Relaxed point defects in Hf3C2N (P-3m1)

Each is one defect in a periodic cell, named by the atoms that it adds and removes. Nearby atoms may have rearranged, and its site needn't be the most stable one. Unless it was free, the lattice is the bulk crystal's, which may come from another functional.

One interstitial Ga atom (C24GaHf36N12), relaxed in r2SCAN with the lattice free:
73
Lattice="-3.2806 -5.6821 8.0308 -6.5611 0 -8.0308 3.2806 -5.6821 -8.0308" pbc="T T T"
N -3.302 -5.697 -12.072
N -4.913 -2.861 -12.041
Hf -1.639 -4.739 -11.144
Hf -3.292 -7.602 -10.659
Hf -4.952 -4.744 -10.662
C -4.963 -6.658 -9.416
C -1.636 -6.624 -9.429
C -3.273 -3.799 -9.429
Ga -1.639 -4.739 -8.75
Hf -4.962 -8.57 -8.031
Hf -4.923 -2.843 -8.02
Hf -3.577 -5.854 -7.906
Hf 0.297 -5.859 -7.906
C -4.919 -10.421 -6.67
C -1.639 -4.739 -6.681
C -6.594 -7.581 -6.648
C -3.295 -7.589 -6.628
C 0.021 -7.606 -6.621
C -4.952 -4.743 -6.621
C 1.658 -4.747 -6.628
C -6.541 -1.927 -6.648
C -3.28 -1.879 -6.628
Hf -6.587 -9.461 -5.441
Hf -3.254 -9.456 -5.441
Hf -1.631 -6.64 -5.382
Hf -6.559 -3.806 -5.376
Hf -3.289 -3.795 -5.382
Hf 0.004 -3.781 -5.382
Hf -4.916 -0.981 -5.441
Hf -4.975 -6.666 -5.342
Hf 1.699 -6.665 -5.342
N -4.917 -8.501 -4.041
N -1.656 -8.524 -4.011
N 1.629 -8.531 -3.996
N -6.557 -5.673 -3.996
N -3.279 -5.678 -4.013
N -0.006 -5.689 -4.013
N -4.909 -2.831 -4.011
N -1.632 -2.849 -4.013
Hf -1.613 -10.421 -2.628
Hf -6.572 -7.557 -2.628
Hf -0.012 -7.585 -2.638
Hf -3.267 -7.549 -2.631
Hf -8.2 -4.739 -2.642
Hf -4.918 -4.724 -2.638
Hf -1.639 -4.739 -2.638
Hf -3.258 -1.923 -2.631
Hf 0.013 -1.906 -2.638
C -3.288 -9.475 -1.398
C -0.013 -9.484 -1.382
C -8.184 -6.64 -1.382
C -4.919 -6.583 -1.385
C -1.659 -6.636 -1.381
C -6.561 -3.774 -1.382
C -3.272 -3.773 -1.381
C 0.014 -3.807 -1.381
C -1.596 -0.976 -1.385
Hf -1.636 -8.524 0.011
Hf -9.781 -5.701 -0.001
Hf -0.059 -5.699 0.016
Hf -6.576 -5.627 -0.001
Hf -3.26 -5.627 0.016
Hf -1.597 -2.89 0.016
Hf -4.918 -2.848 0.011
Hf -4.917 -8.184 0.125
C -3.266 -7.55 1.41
C -4.903 -4.707 1.383
C -1.639 -4.739 1.4
Hf -4.92 -6.568 2.689
Hf -1.652 -6.626 2.654
Hf -3.266 -3.784 2.654
N -6.538 -5.7 3.99
N -3.269 -5.695 4.035
